Relaxed structures from a DFT study of ClF3 adsorbed on fluorinated wurtzite ZnO(10-10), with 11.9 F per nm²

They can include metastable forms and reference structures, such as a clean host or a free molecule. Learned potentials proposed many of the starting structures, and made any amorphous part.

A slab (ClF35O48Zn64), relaxed in r2SCAN+rVV10 with the first 72 atoms held:
148
Lattice="12.9027 0 0 0 10.3924 0 0 0 34" pbc="T T F"
F 0.228 5.084 5
F 6.679 5.086 5.002
F 0.231 10.291 5
F 6.679 10.28 5.001
F 3.348 4.795 5.56
F 9.8 4.792 5.567
F 3.35 9.99 5.565
F 9.803 9.985 5.575
Zn 5.143 0.086 6.165
Zn 11.598 0.092 6.163
Zn 5.142 5.278 6.165
Zn 11.596 5.282 6.166
Zn 1.609 5.006 6.352
Zn 8.059 5.004 6.354
Zn 1.609 10.204 6.354
Zn 8.057 10.197 6.355
O 4.894 1.881 6.752
O 11.345 1.885 6.753
O 4.891 7.072 6.755
O 11.343 7.074 6.755
F 1.657 1.815 6.924
F 8.106 1.809 6.923
F 1.655 7.01 6.924
F 8.105 7.008 6.924
Zn 6.365 2.623 7.646
Zn 12.816 2.628 7.646
O 0.067 4.546 7.565
O 6.515 4.541 7.564
Zn 6.362 7.818 7.645
Zn 12.815 7.821 7.645
O 0.065 9.74 7.562
O 6.511 9.736 7.564
Zn 3.394 2.386 7.68
Zn 9.843 2.387 7.68
Zn 3.392 7.582 7.68
Zn 9.842 7.583 7.68
F 2.96 4.326 7.984
F 9.396 4.321 7.989
F 2.952 9.521 7.987
F 9.393 9.515 7.994
Zn 0.012 5.168 9.414
Zn 6.463 5.165 9.413
Zn 0.011 10.362 9.412
Zn 6.462 10.361 9.413
O 0.015 1.943 9.505
O 6.466 1.941 9.506
O 0.015 7.141 9.506
O 6.466 7.138 9.506
O 3.229 1.921 9.574
O 9.68 1.92 9.573
O 3.228 7.118 9.574
O 9.68 7.115 9.574
Zn 3.212 5.186 9.766
Zn 9.664 5.185 9.766
Zn 3.213 10.382 9.767
Zn 9.664 10.382 9.767
Zn 1.595 2.583 10.441
Zn 4.875 2.57 10.447
Zn 8.046 2.583 10.441
Zn 11.327 2.569 10.447
Zn 1.595 7.781 10.441
Zn 4.876 7.765 10.447
Zn 8.047 7.78 10.441
Zn 11.326 7.766 10.447
O 1.552 4.545 10.519
O 4.884 4.542 10.481
O 8.002 4.544 10.52
O 11.336 4.541 10.481
O 1.551 9.742 10.519
O 4.884 9.737 10.481
O 8.002 9.741 10.52
O 11.336 9.738 10.481
O 11.345 1.948 12.343
O 1.554 1.968 12.311
O 7.999 1.965 12.325
Zn 4.907 5.182 12.348
Zn 11.387 5.189 12.332
O 7.987 7.137 12.307
O 1.545 7.168 12.313
O 4.882 7.156 12.339
O 11.349 7.161 12.348
Zn 4.91 10.378 12.342
Zn 11.342 10.365 12.349
Zn 1.556 0.006 12.366
O 4.899 1.96 12.351
Zn 1.574 5.205 12.374
Zn 8.01 5.168 12.389
Zn 8.024 10.389 12.379
Zn 3.22 2.62 13.037
Zn 3.214 7.808 13.045
Zn 9.67 2.616 13.052
Zn 9.652 7.749 13.059
O 3.233 4.554 13.211
O 9.723 4.553 13.157
O 3.227 9.75 13.193
O 9.682 9.692 13.197
O 0.022 4.558 13.345
O 6.459 9.72 13.316
O 0.005 9.756 13.338
Zn 0.013 2.589 13.413
Zn 6.467 2.602 13.442
O 6.438 4.569 13.357
Zn 6.462 7.743 13.434
Zn 0.014 7.785 13.431
F 9.468 1.662 14.804
F 2.991 1.8 14.844
F 2.97 6.963 14.837
F 9.371 6.917 14.859
Zn 3.43 5.022 15.098
Zn 9.878 5.003 15.068
Zn 9.858 10.083 15.093
Zn 3.364 10.222 15.071
Zn 12.817 0.065 15.184
Zn 12.822 5.241 15.201
Zn 6.353 10.321 15.177
O 6.484 1.864 15.284
O 0.085 1.98 15.269
Zn 6.441 5.256 15.277
O 0.065 7.162 15.281
O 6.461 7.195 15.302
F 8.165 4.095 15.398
F 1.688 4.454 15.892
F 1.655 9.63 15.88
F 8.117 9.616 15.885
O 4.903 4.47 16.045
O 11.331 4.498 16.07
O 11.354 9.72 16.087
O 4.815 9.762 16.086
Zn 8.109 2.315 16.323
Zn 1.618 2.462 16.477
Zn 5.096 2.641 16.512
Zn 1.613 7.631 16.469
Zn 11.588 2.698 16.639
Zn 8.004 7.586 16.622
Zn 5.091 7.958 16.643
Zn 11.611 7.928 16.682
F 3.358 2.232 17.28
F 9.78 2.228 17.255
F 7.641 5.63 17.274
F 3.337 7.395 17.278
F 9.82 7.528 17.296
F 0.223 2.552 17.82
F 6.752 2.798 17.753
F 0.249 7.734 17.841
F 6.589 8.093 17.859
Cl 7.221 4.628 18.919
F 7.6 5.968 19.742
F 6.871 3.798 20.302

A slab (ClF35O48Zn64), relaxed in r2SCAN+rVV10 with the first 72 atoms held:
148
Lattice="12.9027 0 0 0 10.3924 0 0 0 34" pbc="T T F"
F 0.228 5.084 5
F 6.679 5.086 5.002
F 0.231 10.291 5
F 6.679 10.28 5.001
F 3.348 4.795 5.56
F 9.8 4.792 5.567
F 3.35 9.99 5.565
F 9.803 9.985 5.575
Zn 5.143 0.086 6.165
Zn 11.598 0.092 6.163
Zn 5.142 5.278 6.165
Zn 11.596 5.282 6.166
Zn 1.609 5.006 6.352
Zn 8.059 5.004 6.354
Zn 1.609 10.204 6.354
Zn 8.057 10.197 6.355
O 4.894 1.881 6.752
O 11.345 1.885 6.753
O 4.891 7.072 6.755
O 11.343 7.074 6.755
F 1.657 1.815 6.924
F 8.106 1.809 6.923
F 1.655 7.01 6.924
F 8.105 7.008 6.924
Zn 6.365 2.623 7.646
Zn 12.816 2.628 7.646
O 0.067 4.546 7.565
O 6.515 4.541 7.564
Zn 6.362 7.818 7.645
Zn 12.815 7.821 7.645
O 0.065 9.74 7.562
O 6.511 9.736 7.564
Zn 3.394 2.386 7.68
Zn 9.843 2.387 7.68
Zn 3.392 7.582 7.68
Zn 9.842 7.583 7.68
F 2.96 4.326 7.984
F 9.396 4.321 7.989
F 2.952 9.521 7.987
F 9.393 9.515 7.994
Zn 0.012 5.168 9.414
Zn 6.463 5.165 9.413
Zn 0.011 10.362 9.412
Zn 6.462 10.361 9.413
O 0.015 1.943 9.505
O 6.466 1.941 9.506
O 0.015 7.141 9.506
O 6.466 7.138 9.506
O 3.229 1.921 9.574
O 9.68 1.92 9.573
O 3.228 7.118 9.574
O 9.68 7.115 9.574
Zn 3.212 5.186 9.766
Zn 9.664 5.185 9.766
Zn 3.213 10.382 9.767
Zn 9.664 10.382 9.767
Zn 1.595 2.583 10.441
Zn 4.875 2.57 10.447
Zn 8.046 2.583 10.441
Zn 11.327 2.569 10.447
Zn 1.595 7.781 10.441
Zn 4.876 7.765 10.447
Zn 8.047 7.78 10.441
Zn 11.326 7.766 10.447
O 1.552 4.545 10.519
O 4.884 4.542 10.481
O 8.002 4.544 10.52
O 11.336 4.541 10.481
O 1.551 9.742 10.519
O 4.884 9.737 10.481
O 8.002 9.741 10.52
O 11.336 9.738 10.481
O 11.345 1.948 12.342
O 1.554 1.968 12.311
O 7.999 1.965 12.326
Zn 4.907 5.182 12.349
Zn 11.387 5.189 12.332
O 7.988 7.137 12.307
O 1.546 7.168 12.313
O 4.882 7.156 12.339
O 11.35 7.161 12.347
Zn 4.91 10.377 12.342
Zn 11.343 10.365 12.349
Zn 1.556 0.006 12.366
O 4.9 1.96 12.351
Zn 1.574 5.205 12.374
Zn 8.01 5.169 12.389
Zn 8.024 10.389 12.379
Zn 3.22 2.62 13.037
Zn 3.214 7.808 13.045
Zn 9.671 2.616 13.052
Zn 9.653 7.749 13.059
O 3.233 4.554 13.211
O 9.723 4.553 13.156
O 3.227 9.749 13.193
O 9.682 9.692 13.197
O 0.022 4.558 13.345
O 6.459 9.72 13.316
O 0.005 9.756 13.338
Zn 0.013 2.589 13.413
Zn 6.467 2.602 13.442
O 6.438 4.569 13.358
Zn 6.462 7.742 13.434
Zn 0.014 7.785 13.431
F 9.471 1.662 14.804
F 2.991 1.8 14.843
F 2.971 6.963 14.837
F 9.374 6.918 14.858
Zn 3.43 5.022 15.098
Zn 9.879 5.003 15.068
Zn 9.859 10.082 15.093
Zn 3.364 10.222 15.071
Zn 12.817 0.065 15.184
Zn 12.822 5.241 15.201
Zn 6.353 10.321 15.177
O 6.485 1.863 15.283
O 0.085 1.98 15.269
Zn 6.442 5.256 15.279
O 0.066 7.161 15.281
O 6.461 7.196 15.303
F 8.166 4.094 15.398
F 1.688 4.453 15.892
F 1.655 9.63 15.88
F 8.118 9.617 15.885
O 4.904 4.469 16.044
O 11.331 4.499 16.07
O 11.355 9.72 16.087
O 4.815 9.763 16.086
Zn 8.111 2.313 16.321
Zn 1.618 2.462 16.477
Zn 5.097 2.64 16.512
Zn 1.613 7.631 16.47
Zn 11.588 2.698 16.639
Zn 8.005 7.587 16.622
Zn 5.091 7.959 16.645
Zn 11.611 7.928 16.682
F 3.358 2.231 17.28
F 9.78 2.228 17.256
F 7.637 5.631 17.27
F 3.337 7.396 17.279
F 9.82 7.529 17.297
F 0.223 2.552 17.82
F 6.755 2.796 17.752
F 0.249 7.734 17.841
F 6.59 8.096 17.86
Cl 7.246 4.62 18.919
F 7.64 5.957 19.743
F 6.923 3.781 20.302

A slab (ClF35O48Zn64), relaxed in r2SCAN+rVV10 with the first 72 atoms held:
148
Lattice="12.9027 0 0 0 10.3924 0 0 0 34" pbc="T T F"
F 0.228 5.084 5
F 6.679 5.086 5.002
F 0.231 10.291 5
F 6.679 10.28 5.001
F 3.348 4.795 5.56
F 9.8 4.792 5.567
F 3.35 9.99 5.565
F 9.803 9.985 5.575
Zn 5.143 0.086 6.165
Zn 11.598 0.092 6.163
Zn 5.142 5.278 6.165
Zn 11.596 5.282 6.166
Zn 1.609 5.006 6.352
Zn 8.059 5.004 6.354
Zn 1.609 10.204 6.354
Zn 8.057 10.197 6.355
O 4.894 1.881 6.752
O 11.345 1.885 6.753
O 4.891 7.072 6.755
O 11.343 7.074 6.755
F 1.657 1.815 6.924
F 8.106 1.809 6.923
F 1.655 7.01 6.924
F 8.105 7.008 6.924
Zn 6.365 2.623 7.646
Zn 12.816 2.628 7.646
O 0.067 4.546 7.565
O 6.515 4.541 7.564
Zn 6.362 7.818 7.645
Zn 12.815 7.821 7.645
O 0.065 9.74 7.562
O 6.511 9.736 7.564
Zn 3.394 2.386 7.68
Zn 9.843 2.387 7.68
Zn 3.392 7.582 7.68
Zn 9.842 7.583 7.68
F 2.96 4.326 7.984
F 9.396 4.321 7.989
F 2.952 9.521 7.987
F 9.393 9.515 7.994
Zn 0.012 5.168 9.414
Zn 6.463 5.165 9.413
Zn 0.011 10.362 9.412
Zn 6.462 10.361 9.413
O 0.015 1.943 9.505
O 6.466 1.941 9.506
O 0.015 7.141 9.506
O 6.466 7.138 9.506
O 3.229 1.921 9.574
O 9.68 1.92 9.573
O 3.228 7.118 9.574
O 9.68 7.115 9.574
Zn 3.212 5.186 9.766
Zn 9.664 5.185 9.766
Zn 3.213 10.382 9.767
Zn 9.664 10.382 9.767
Zn 1.595 2.583 10.441
Zn 4.875 2.57 10.447
Zn 8.046 2.583 10.441
Zn 11.327 2.569 10.447
Zn 1.595 7.781 10.441
Zn 4.876 7.765 10.447
Zn 8.047 7.78 10.441
Zn 11.326 7.766 10.447
O 1.552 4.545 10.519
O 4.884 4.542 10.481
O 8.002 4.544 10.52
O 11.336 4.541 10.481
O 1.551 9.742 10.519
O 4.884 9.737 10.481
O 8.002 9.741 10.52
O 11.336 9.738 10.481
O 11.342 1.949 12.345
O 1.549 1.97 12.309
O 4.895 1.958 12.343
O 7.997 1.96 12.313
Zn 4.906 5.18 12.347
Zn 11.379 5.184 12.335
O 7.997 7.141 12.311
O 1.553 7.164 12.316
O 4.885 7.154 12.339
Zn 4.911 10.377 12.344
Zn 1.562 0.008 12.366
Zn 1.575 5.201 12.376
Zn 8.016 5.172 12.386
O 11.349 7.158 12.35
Zn 8.024 10.387 12.381
Zn 11.343 10.365 12.352
Zn 3.219 2.613 13.036
Zn 3.217 7.812 13.05
Zn 9.663 2.598 13.058
Zn 9.66 7.766 13.063
O 3.236 4.549 13.216
O 9.716 4.538 13.167
O 9.683 9.704 13.212
O 3.23 9.751 13.197
O 0.019 4.56 13.344
O 6.444 4.566 13.35
O 6.46 9.722 13.322
O 0.01 9.755 13.334
Zn 0.012 2.59 13.417
Zn 6.468 2.594 13.435
Zn 0.019 7.786 13.429
Zn 6.462 7.752 13.42
F 9.41 1.683 14.814
F 2.954 1.788 14.831
F 3.031 6.965 14.849
F 9.374 6.896 14.856
Zn 3.438 4.993 15.103
Zn 9.89 4.963 15.072
Zn 9.842 10.137 15.114
Zn 3.37 10.239 15.08
Zn 12.823 0.07 15.177
Zn 12.83 5.245 15.201
Zn 6.351 10.388 15.175
O 6.481 1.908 15.262
O 0.079 1.984 15.271
Zn 6.429 5.213 15.259
O 0.084 7.164 15.279
O 6.471 7.16 15.289
F 8.157 4.154 15.506
F 1.691 4.457 15.891
F 1.662 9.627 15.881
F 8.098 9.58 15.876
O 4.835 9.714 16.049
O 4.902 4.498 16.096
O 11.347 4.507 16.084
O 11.354 9.723 16.065
Zn 8.068 2.352 16.438
Zn 1.618 2.46 16.477
Zn 1.62 7.631 16.473
Zn 8.05 7.563 16.489
Zn 5.053 7.896 16.528
Zn 5.146 2.68 16.633
Zn 11.595 2.703 16.658
Zn 11.62 7.942 16.677
F 9.81 2.192 17.246
F 3.354 2.222 17.265
F 3.341 7.387 17.293
F 9.815 7.581 17.286
F 7.71 5.696 17.411
F 6.703 2.539 17.799
F 0.235 2.555 17.827
F 0.251 7.743 17.84
F 6.548 7.999 17.873
Cl 6.86 6.175 19.089
F 7.277 4.724 19.676
F 6.119 6.636 20.505

A slab (ClF35O48Zn64), relaxed in r2SCAN+rVV10 with the first 72 atoms held:
148
Lattice="12.9027 0 0 0 10.3924 0 0 0 34" pbc="T T F"
F 0.228 5.084 5
F 6.679 5.086 5.002
F 0.231 10.291 5
F 6.679 10.28 5.001
F 3.348 4.795 5.56
F 9.8 4.792 5.567
F 3.35 9.99 5.565
F 9.803 9.985 5.575
Zn 5.143 0.086 6.165
Zn 11.598 0.092 6.163
Zn 5.142 5.278 6.165
Zn 11.596 5.282 6.166
Zn 1.609 5.006 6.352
Zn 8.059 5.004 6.354
Zn 1.609 10.204 6.354
Zn 8.057 10.197 6.355
O 4.894 1.881 6.752
O 11.345 1.885 6.753
O 4.891 7.072 6.755
O 11.343 7.074 6.755
F 1.657 1.815 6.924
F 8.106 1.809 6.923
F 1.655 7.01 6.924
F 8.105 7.008 6.924
Zn 6.365 2.623 7.646
Zn 12.816 2.628 7.646
O 0.067 4.546 7.565
O 6.515 4.541 7.564
Zn 6.362 7.818 7.645
Zn 12.815 7.821 7.645
O 0.065 9.74 7.562
O 6.511 9.736 7.564
Zn 3.394 2.386 7.68
Zn 9.843 2.387 7.68
Zn 3.392 7.582 7.68
Zn 9.842 7.583 7.68
F 2.96 4.326 7.984
F 9.396 4.321 7.989
F 2.952 9.521 7.987
F 9.393 9.515 7.994
Zn 0.012 5.168 9.414
Zn 6.463 5.165 9.413
Zn 0.011 10.362 9.412
Zn 6.462 10.361 9.413
O 0.015 1.943 9.505
O 6.466 1.941 9.506
O 0.015 7.141 9.506
O 6.466 7.138 9.506
O 3.229 1.921 9.574
O 9.68 1.92 9.573
O 3.228 7.118 9.574
O 9.68 7.115 9.574
Zn 3.212 5.186 9.766
Zn 9.664 5.185 9.766
Zn 3.213 10.382 9.767
Zn 9.664 10.382 9.767
Zn 1.595 2.583 10.441
Zn 4.875 2.57 10.447
Zn 8.046 2.583 10.441
Zn 11.327 2.569 10.447
Zn 1.595 7.781 10.441
Zn 4.876 7.765 10.447
Zn 8.047 7.78 10.441
Zn 11.326 7.766 10.447
O 1.552 4.545 10.519
O 4.884 4.542 10.481
O 8.002 4.544 10.52
O 11.336 4.541 10.481
O 1.551 9.742 10.519
O 4.884 9.737 10.481
O 8.002 9.741 10.52
O 11.336 9.738 10.481
O 1.546 1.952 12.316
O 4.895 1.965 12.349
O 8.002 1.97 12.312
O 11.344 1.962 12.348
Zn 4.895 5.173 12.349
Zn 11.363 5.176 12.346
O 4.892 7.149 12.345
O 1.548 7.155 12.315
O 8.001 7.167 12.31
O 11.345 7.15 12.345
Zn 4.923 10.383 12.335
Zn 11.349 10.38 12.342
Zn 8.019 0.007 12.373
Zn 1.573 5.189 12.38
Zn 8.013 5.205 12.366
Zn 1.566 10.377 12.38
Zn 9.668 2.614 13.047
Zn 9.671 7.808 13.041
Zn 3.209 2.576 13.073
Zn 3.213 7.801 13.055
O 3.235 4.517 13.212
O 9.681 4.553 13.196
O 3.259 9.741 13.171
O 9.68 9.745 13.207
O 0.011 4.529 13.328
O 6.461 4.56 13.334
O 12.893 9.75 13.324
O 6.465 9.76 13.346
Zn 0.019 2.559 13.446
Zn 6.468 2.591 13.426
Zn 0.015 7.781 13.433
Zn 6.464 7.789 13.415
F 9.424 1.766 14.837
F 2.977 6.907 14.825
F 9.408 6.976 14.836
F 2.95 1.73 14.871
Zn 3.399 4.953 15.109
Zn 9.829 5.027 15.08
Zn 3.43 10.187 15.072
Zn 9.856 10.206 15.095
Zn 12.841 0.035 15.201
Zn 6.365 0.056 15.201
Zn 12.813 5.188 15.186
Zn 6.374 5.267 15.177
O 0.054 1.957 15.313
O 6.524 1.975 15.278
O 0.042 7.107 15.272
O 6.529 7.183 15.269
F 1.682 9.417 15.534
F 1.663 4.41 15.873
F 8.114 4.436 15.881
F 8.125 9.654 15.897
O 11.335 9.685 16.046
O 4.903 4.543 16.077
O 11.292 4.524 16.056
O 4.883 9.706 16.081
Zn 1.621 7.586 16.422
Zn 8.079 2.438 16.467
Zn 8.069 7.655 16.475
Zn 1.593 2.397 16.57
Zn 11.566 2.734 16.632
Zn 5.14 7.9 16.645
Zn 11.594 7.882 16.613
Zn 5.172 2.754 16.667
F 9.807 2.19 17.278
F 3.382 2.364 17.305
F 3.346 7.429 17.262
F 9.809 7.436 17.27
F 1.399 0.439 17.592
F 6.71 2.554 17.834
F 6.68 7.749 17.823
F 0.263 7.878 17.791
F 0.172 2.826 17.855
F 12.204 0.193 18.613
Cl 0.748 0.276 19.289
F 0.064 0.102 20.798

A slab (ClF35O48Zn64), relaxed in r2SCAN+rVV10 with the first 72 atoms held:
148
Lattice="12.9027 0 0 0 10.3924 0 0 0 34" pbc="T T F"
F 0.228 5.084 5
F 6.679 5.086 5.002
F 0.231 10.291 5
F 6.679 10.28 5.001
F 3.348 4.795 5.56
F 9.8 4.792 5.567
F 3.35 9.99 5.565
F 9.803 9.985 5.575
Zn 5.143 0.086 6.165
Zn 11.598 0.092 6.163
Zn 5.142 5.278 6.165
Zn 11.596 5.282 6.166
Zn 1.609 5.006 6.352
Zn 8.059 5.004 6.354
Zn 1.609 10.204 6.354
Zn 8.057 10.197 6.355
O 4.894 1.881 6.752
O 11.345 1.885 6.753
O 4.891 7.072 6.755
O 11.343 7.074 6.755
F 1.657 1.815 6.924
F 8.106 1.809 6.923
F 1.655 7.01 6.924
F 8.105 7.008 6.924
Zn 6.365 2.623 7.646
Zn 12.816 2.628 7.646
O 0.067 4.546 7.565
O 6.515 4.541 7.564
Zn 6.362 7.818 7.645
Zn 12.815 7.821 7.645
O 0.065 9.74 7.562
O 6.511 9.736 7.564
Zn 3.394 2.386 7.68
Zn 9.843 2.387 7.68
Zn 3.392 7.582 7.68
Zn 9.842 7.583 7.68
F 2.96 4.326 7.984
F 9.396 4.321 7.989
F 2.952 9.521 7.987
F 9.393 9.515 7.994
Zn 0.012 5.168 9.414
Zn 6.463 5.165 9.413
Zn 0.011 10.362 9.412
Zn 6.462 10.361 9.413
O 0.015 1.943 9.505
O 6.466 1.941 9.506
O 0.015 7.141 9.506
O 6.466 7.138 9.506
O 3.229 1.921 9.574
O 9.68 1.92 9.573
O 3.228 7.118 9.574
O 9.68 7.115 9.574
Zn 3.212 5.186 9.766
Zn 9.664 5.185 9.766
Zn 3.213 10.382 9.767
Zn 9.664 10.382 9.767
Zn 1.595 2.583 10.441
Zn 4.875 2.57 10.447
Zn 8.046 2.583 10.441
Zn 11.327 2.569 10.447
Zn 1.595 7.781 10.441
Zn 4.876 7.765 10.447
Zn 8.047 7.78 10.441
Zn 11.326 7.766 10.447
O 1.552 4.545 10.519
O 4.884 4.542 10.481
O 8.002 4.544 10.52
O 11.336 4.541 10.481
O 1.551 9.742 10.519
O 4.884 9.737 10.481
O 8.002 9.741 10.52
O 11.336 9.738 10.481
O 1.553 1.945 12.342
O 4.889 1.928 12.302
O 11.315 1.94 12.311
O 7.997 1.961 12.308
Zn 4.867 5.2 12.341
Zn 11.303 5.197 12.335
O 8.052 7.145 12.306
O 1.605 7.153 12.323
O 4.944 7.165 12.319
O 11.375 7.161 12.321
Zn 11.367 10.364 12.345
Zn 1.569 5.184 12.379
Zn 7.992 5.186 12.372
Zn 1.586 10.367 12.402
Zn 4.857 10.357 12.363
Zn 8 10.391 12.373
Zn 3.224 2.575 13.069
Zn 9.664 2.594 13.07
Zn 3.263 7.785 13.087
Zn 9.701 7.815 13.055
O 3.245 4.518 13.238
O 9.649 4.54 13.229
O 9.676 9.755 13.18
O 6.409 4.532 13.344
O 12.871 4.55 13.267
O 0.018 9.726 13.349
O 3.234 9.725 13.35
Zn 6.44 2.551 13.385
Zn 12.872 2.582 13.402
Zn 0.038 7.753 13.423
Zn 6.508 7.766 13.415
O 6.425 9.742 13.356
F 3.452 6.875 14.784
F 9.86 7.018 14.845
F 9.448 1.775 14.856
F 3.495 1.862 14.866
Zn 3.175 4.973 15.127
Zn 9.794 5.034 15.111
Zn 12.745 5.142 15.14
Zn 6.445 5.295 15.112
Zn 9.856 10.227 15.073
Zn 6.378 0.027 15.168
Zn 12.666 0.069 15.178
O 6.487 1.988 15.231
O 12.624 1.997 15.22
O 0.131 7.058 15.237
O 6.783 7.128 15.203
Zn 3.315 10.125 15.256
F 1.521 4.016 15.515
F 8.119 9.731 15.828
F 8.073 4.426 15.903
F 1.579 0.262 16.012
O 11.279 9.54 16.011
O 11.258 4.608 16.145
O 4.871 4.635 16.261
O 4.877 10.337 16.382
Zn 1.362 2.241 16.531
Zn 7.882 2.462 16.526
Zn 11.416 7.716 16.537
Zn 4.906 2.001 16.613
Zn 11.375 2.761 16.631
Zn 7.956 7.761 16.554
F 2.908 8.592 16.623
Zn 1.452 7.367 16.655
F 2.609 5.788 16.988
F 9.596 2.303 17.317
F 3.14 2.413 17.311
F 9.633 7.363 17.319
Cl 4.689 5.726 17.488
Zn 4.833 8.87 17.595
F 6.39 2.469 17.791
F 12.875 2.462 17.835
F 12.866 7.532 17.835
F 6.734 8.547 17.801
F 6.281 5.691 17.951
F 4.32 7.538 18.764
